Relaxed structures from a DFT study of atomic O adsorbed on fluorinated MgO(111), with 13.1 bridging F per nm²

They can include metastable forms and reference structures, such as a clean host or a free molecule. Learned potentials proposed many of the starting structures, and made any amorphous part.

A slab (F24Mg36O25), relaxed in r2SCAN+rVV10 with the first 24 atoms held:
85
Lattice="10.2758 0 0 -5.1379 8.8991 0 0 0 24" pbc="T T F"
F 3.424 0.003 5
F 8.561 0.003 5
F 0.855 1.486 5
F 5.992 1.486 5
F -1.715 2.969 5
F 3.424 2.969 5
F 0.855 4.452 5
F 5.992 4.452 5
F -1.714 5.936 5
F 3.424 5.936 5
F -4.283 7.419 5
F 0.855 7.419 5
Mg -0.002 0.003 5.961
Mg 5.136 0.003 5.961
Mg 2.567 1.486 5.961
Mg 7.705 1.486 5.961
Mg -0.002 2.969 5.961
Mg 5.136 2.969 5.961
Mg -2.571 4.452 5.961
Mg 2.567 4.452 5.961
Mg -0.002 5.936 5.961
Mg 5.136 5.936 5.961
Mg -2.571 7.419 5.961
Mg 2.567 7.419 5.961
O 1.71 0.003 7.176
O 6.848 0.003 7.18
O 4.279 1.486 7.18
O 9.416 1.486 7.178
O 1.71 2.969 7.176
O 6.848 2.969 7.179
O -0.859 4.453 7.176
O 4.28 4.451 7.178
O -3.427 5.936 7.176
O 1.711 5.936 7.176
O -0.858 7.42 7.178
O 4.279 7.418 7.176
Mg 3.422 0.003 8.389
Mg 8.561 0.002 8.389
Mg 0.851 1.486 8.389
Mg 5.992 1.486 8.398
Mg -1.715 2.97 8.389
Mg 3.422 2.969 8.389
Mg 0.854 4.452 8.387
Mg 5.992 4.453 8.389
Mg -1.714 5.938 8.389
Mg 3.424 5.933 8.389
Mg -4.284 7.419 8.387
Mg 0.854 7.418 8.389
O 5.138 0.008 9.61
O 10.271 0.002 9.598
O 2.56 1.486 9.599
O 7.699 1.486 9.61
O -0.005 2.97 9.598
O 5.138 2.964 9.61
O 2.567 4.45 9.598
O -2.568 4.458 9.599
O -0.001 5.937 9.598
O 5.137 5.934 9.598
O -2.571 7.421 9.598
O 2.57 7.413 9.599
Mg 1.7 0.001 10.816
Mg 4.238 1.486 10.819
Mg 9.411 1.486 10.825
Mg 1.7 2.971 10.816
Mg 6.868 3.004 10.821
Mg 4.282 4.447 10.825
Mg -0.853 4.46 10.815
Mg -3.424 5.945 10.815
Mg 1.714 5.926 10.815
Mg -0.856 7.424 10.825
Mg 4.285 7.411 10.815
Mg 1.73 8.867 10.821
F 0.85 1.486 11.776
O 5.991 1.486 11.808
F -1.699 2.983 11.781
F 3.403 2.977 11.78
F 0.853 4.452 11.777
F 5.995 4.473 11.781
F -1.714 5.939 11.776
F 3.424 5.932 11.776
F 0.857 7.398 11.781
F 5.991 7.419 11.777
F -1.735 8.895 11.78
F 3.439 8.888 11.781
F 5.986 1.486 13.237

A slab (F24Mg36O25, net moment 2 μB), relaxed in r2SCAN+rVV10 with the first 24 atoms held:
85
Lattice="10.2758 0 0 -5.1379 8.8991 0 0 0 24" pbc="T T F"
F 3.424 0.003 5
F 8.561 0.003 5
F 0.855 1.486 5
F 5.992 1.486 5
F -1.715 2.969 5
F 3.424 2.969 5
F 0.855 4.452 5
F 5.992 4.452 5
F -1.714 5.936 5
F 3.424 5.936 5
F -4.283 7.419 5
F 0.855 7.419 5
Mg -0.002 0.003 5.961
Mg 5.136 0.003 5.961
Mg 2.567 1.486 5.961
Mg 7.705 1.486 5.961
Mg -0.002 2.969 5.961
Mg 5.136 2.969 5.961
Mg -2.571 4.452 5.961
Mg 2.567 4.452 5.961
Mg -0.002 5.936 5.961
Mg 5.136 5.936 5.961
Mg -2.571 7.419 5.961
Mg 2.567 7.419 5.961
O 1.711 0.003 7.177
O 6.849 0.003 7.177
O -0.858 1.486 7.176
O 4.28 1.486 7.177
O 1.711 2.969 7.177
O 6.849 2.969 7.177
O -0.858 4.452 7.177
O 4.28 4.452 7.177
O -3.427 5.936 7.177
O 1.711 5.936 7.177
O -0.858 7.419 7.177
O 4.28 7.419 7.177
Mg 3.423 0.003 8.389
Mg 8.562 0.003 8.388
Mg 0.855 1.486 8.389
Mg 5.992 1.486 8.388
Mg -1.714 2.969 8.388
Mg 3.423 2.969 8.389
Mg 0.855 4.452 8.388
Mg 5.992 4.452 8.388
Mg -1.714 5.936 8.388
Mg 3.423 5.935 8.388
Mg -4.284 7.419 8.388
Mg 0.854 7.419 8.388
O -0.002 0.003 9.6
O 5.137 0.003 9.6
O 2.567 1.486 9.599
O 7.705 1.486 9.599
O -0.002 2.969 9.599
O 5.136 2.969 9.6
O -2.571 4.453 9.6
O 2.567 4.452 9.599
O -0.002 5.936 9.601
O 5.136 5.936 9.599
O -2.571 7.418 9.6
O 2.567 7.419 9.6
Mg 1.71 0.003 10.817
Mg 6.849 0.004 10.814
Mg -0.858 1.486 10.816
Mg 4.28 1.487 10.817
Mg 1.711 2.969 10.816
Mg 6.849 2.97 10.816
Mg -0.857 4.45 10.815
Mg 4.28 4.452 10.816
Mg 1.712 5.933 10.815
Mg 6.847 5.936 10.814
Mg -0.86 7.422 10.816
Mg 4.28 7.419 10.816
F 3.422 0.005 11.773
F 8.561 0.003 11.776
F 0.854 1.486 11.776
F 5.993 1.486 11.776
F -1.715 2.969 11.776
F 3.424 2.97 11.776
F 0.855 4.452 11.774
F 5.993 4.453 11.776
F -1.714 5.933 11.777
F 3.423 5.936 11.776
F -4.284 7.418 11.776
F 0.856 7.418 11.777
O -0.424 6.667 14.021
